Relaxed structures: P63mc CdS(10-10) on F-43m AlAs(111)A

2 cells of CdS(10-10) on 4 of AlAs(111)A, with [1-213] along [10-1]; the film is strained by +2.7% and −3.4% in the plane and +0.8% along its normal. The learned potential PET-MAD placed the film on the substrate, for up to three pairs of terminations. DFT then relaxed up to 6 Å on each side of the interface, with the rest of the substrate held and the rest of the film rigid, and the same atoms of each slab alone.

The interface (28 Al, 28 As, 24 Cd and 24 S atoms), relaxed in r2SCAN+rVV10:
104
Lattice="8.0146 0 0 4.0073 6.9409 0 0 0 56" pbc="T T F"
Al 8.012 4.636 6.752
As 4.006 2.316 7.516
As 8.014 2.434 7.749
As 6.104 5.73 7.752
As 9.919 5.732 7.751
Al 8.009 0.007 8.253
Al 4.006 0.179 8.638
Al 2.153 3.388 8.635
Al 5.858 3.384 8.635
As 0 0 10.831
As 4.008 0.005 11.063
As 2.009 3.467 11.061
As 6.006 3.466 11.061
Al 2.004 1.157 11.81
Al 6.011 1.157 11.81
Al 4.007 4.627 11.81
Al 8.015 4.627 11.81
As 2.004 1.157 14.264
As 6.011 1.157 14.264
As 4.007 4.627 14.264
As 8.015 4.627 14.264
Al 4.007 2.314 15.082
Al 8.015 2.314 15.082
Al 6.011 5.784 15.082
Al 10.018 5.784 15.082
As 4.007 2.314 17.536
As 8.015 2.314 17.536
As 6.011 5.784 17.536
As 10.018 5.784 17.536
Al 0 0 18.354
Al 4.007 0 18.354
Al 2.004 3.47 18.354
Al 6.011 3.47 18.354
As 0 0 20.808
As 4.007 0 20.808
As 2.004 3.47 20.808
As 6.011 3.47 20.808
Al 2.004 1.157 21.626
Al 6.011 1.157 21.626
Al 4.007 4.627 21.626
Al 8.015 4.627 21.626
As 2.015 1.157 24.076
As 6.019 1.161 24.11
As 4.023 4.628 24.07
As 8.012 4.606 24.068
Al 4 2.327 24.903
Al 8.044 2.304 24.927
Al 6.024 5.79 24.885
Al 10.022 5.761 24.857
As 9.916 5.748 27.271
As 6.074 5.808 27.307
As 3.99 2.35 27.372
As 8.07 2.388 27.419
Al 6.031 3.535 28.026
Al 4.021 0.003 28.11
Al 10.043 3.572 28.219
Cd 11.959 6.855 28.233
S 6.032 3.525 30.301
S 8.346 6.777 30.319
Cd 8.095 2.134 30.417
S 10.086 3.609 30.663
S 11.89 6.715 31.032
Cd 4.063 2.156 31.095
Cd 6.208 5.916 31.188
Cd 9.266 4.002 33.308
Cd 7.174 0.513 33.375
S 4.987 1.794 33.447
S 7.061 5.216 33.487
Cd 3.198 0.509 34.609
S 9.003 1.797 34.63
Cd 5.202 3.979 34.609
S 11.006 5.267 34.63
S 3.991 0.059 36.976
Cd 8.21 2.247 36.997
S 5.995 3.529 36.976
Cd 10.214 5.717 36.997
Cd 4.2 2.244 38.23
Cd 6.204 5.715 38.23
S 8.001 0.061 38.251
S 10.005 3.532 38.251
Cd 7.208 0.512 40.618
S 4.993 1.794 40.597
Cd 9.212 3.982 40.618
S 6.997 5.264 40.597
Cd 3.198 0.509 41.85
S 9.003 1.797 41.872
Cd 5.202 3.979 41.85
S 11.006 5.267 41.872
S 3.991 0.059 44.218
Cd 8.21 2.247 44.238
S 5.995 3.529 44.218
Cd 10.214 5.717 44.238
Cd 4.148 2.281 45.395
Cd 6.152 5.752 45.395
S 7.958 0.08 45.527
S 9.962 3.55 45.527
S 4.916 1.846 47.796
S 6.92 5.316 47.796
Cd 7.163 0.542 47.957
Cd 9.166 4.012 47.957
Cd 2.76 0.778 48.463
Cd 4.764 4.248 48.463
S 8.807 1.905 49.251
S 10.811 5.376 49.251

The strained slab of P63mc CdS(10-10) alone (24 Cd and 24 S atoms), relaxed in r2SCAN+rVV10:
48
Lattice="8.0146 0 0 4.0073 6.9409 0 0 0 33.6" pbc="T T F"
S 3.817 0.148 6.976
S 5.821 3.62 6.975
Cd 7.788 2.493 7.763
Cd 9.793 5.962 7.762
Cd 4.17 2.26 8.265
Cd 6.176 5.729 8.266
S 7.937 0.093 8.428
S 9.94 3.564 8.428
S 4.963 1.796 10.699
S 6.968 5.265 10.701
Cd 7.167 0.532 10.827
Cd 9.17 4.002 10.827
Cd 3.21 0.492 11.983
S 9.015 1.779 12.004
Cd 5.214 3.962 11.983
S 11.019 5.25 12.004
S 4.003 0.041 14.35
Cd 8.222 2.229 14.371
S 6.007 3.512 14.35
Cd 10.226 5.7 14.371
S 8.013 0.044 15.625
Cd 4.212 2.227 15.604
S 10.017 3.514 15.625
Cd 6.216 5.697 15.604
Cd 7.221 0.494 17.992
S 5.005 1.777 17.971
Cd 9.224 3.965 17.992
S 7.009 5.247 17.971
Cd 3.21 0.492 19.225
S 9.015 1.779 19.246
Cd 5.214 3.962 19.225
S 11.019 5.25 19.246
S 4.003 0.041 21.592
Cd 8.222 2.229 21.612
S 6.007 3.512 21.592
Cd 10.226 5.7 21.612
Cd 4.16 2.264 22.769
Cd 6.164 5.734 22.769
S 7.97 0.063 22.901
S 9.974 3.533 22.901
S 4.928 1.828 25.17
S 6.932 5.299 25.17
Cd 7.175 0.524 25.331
Cd 9.178 3.995 25.331
Cd 2.772 0.76 25.837
Cd 4.776 4.231 25.837
S 8.819 1.888 26.625
S 10.823 5.358 26.625

The interface (28 Al, 28 As, 24 Cd and 24 S atoms), relaxed in r2SCAN+rVV10:
104
Lattice="8.0146 0 0 4.0073 6.9409 0 0 0 56" pbc="T T F"
As 4.052 2.343 6.637
As 7.966 2.342 6.638
As 6.01 5.733 6.637
Al 0.438 0.255 7.715
Al 3.571 0.254 7.715
Al 2.001 2.975 7.712
Al 6.008 3.475 7.686
As 6.01 3.473 10.148
As 10.016 3.497 10.117
As 8.032 6.933 10.121
As 12.004 6.933 10.121
Al 2.002 1.162 10.942
Al 6.01 1.178 10.936
Al 4.021 4.622 10.937
Al 7.997 4.621 10.937
As 2.004 1.157 13.399
As 6.011 1.157 13.399
As 4.007 4.627 13.399
As 8.015 4.627 13.399
Al 4.007 2.314 14.217
Al 8.015 2.314 14.217
Al 6.011 5.784 14.217
Al 10.018 5.784 14.217
As 4.007 2.314 16.672
As 8.015 2.314 16.672
As 6.011 5.784 16.672
As 10.018 5.784 16.672
Al 0 0 17.489
Al 4.007 0 17.489
Al 2.004 3.47 17.489
Al 6.011 3.47 17.489
As 0 0 19.943
As 4.007 0 19.943
As 2.004 3.47 19.943
As 6.011 3.47 19.943
Al 2.004 1.157 20.761
Al 6.011 1.157 20.761
Al 4.007 4.627 20.761
Al 8.015 4.627 20.761
As 2.004 1.157 23.215
As 6.011 1.157 23.215
As 4.007 4.627 23.215
As 8.015 4.627 23.215
Al 3.998 2.306 24.025
Al 6.023 5.783 23.994
Al 10.012 5.781 24.036
Al 8.022 2.324 24.058
As 6.05 5.747 26.425
As 3.955 2.282 26.47
As 8.011 2.348 26.539
As 9.994 5.769 26.495
Al 4.039 6.88 27.183
Al 5.932 3.464 27.33
Al 7.995 6.931 27.337
Al 2.024 3.483 27.407
As 8.368 0.776 29.406
S 4.124 0.055 29.643
S 2.426 3.835 29.647
Cd 6.043 1.741 29.668
Cd 5.064 4.388 29.767
Cd 2.451 1.559 30.914
Cd 8.542 4.848 31.057
S 4.65 6.383 31.288
S 6.671 3.256 31.614
S 3.079 1.883 33.369
S 9.186 5.411 33.461
Cd 11.371 6.686 33.486
Cd 5.245 3.153 33.635
Cd 9.366 3.188 34.743
Cd 7.362 6.658 34.743
S 7.156 1.9 34.765
S 5.152 5.37 34.765
S 4.148 0.167 37.11
Cd 6.364 1.45 37.131
S 2.144 3.638 37.11
Cd 4.36 4.92 37.131
S 0.143 0.165 38.385
Cd 2.353 1.452 38.364
S 6.154 3.635 38.385
Cd 8.364 4.923 38.364
S 3.146 1.903 40.731
S 9.157 5.373 40.731
Cd 5.362 3.185 40.752
Cd 11.373 6.655 40.752
S 7.156 1.9 42.006
Cd 9.366 3.188 41.985
S 5.152 5.37 42.006
Cd 7.362 6.658 41.985
S 4.148 0.167 44.352
Cd 6.364 1.45 44.373
S 2.144 3.638 44.352
Cd 4.36 4.92 44.373
Cd 2.301 1.415 45.529
Cd 8.312 4.886 45.529
S 0.101 0.146 45.662
S 6.112 3.616 45.662
S 3.069 1.851 47.931
S 9.08 5.321 47.931
Cd 5.316 3.155 48.091
Cd 11.327 6.625 48.091
Cd 8.928 2.919 48.597
Cd 6.925 6.389 48.597
S 6.96 1.791 49.385
S 4.957 5.262 49.385
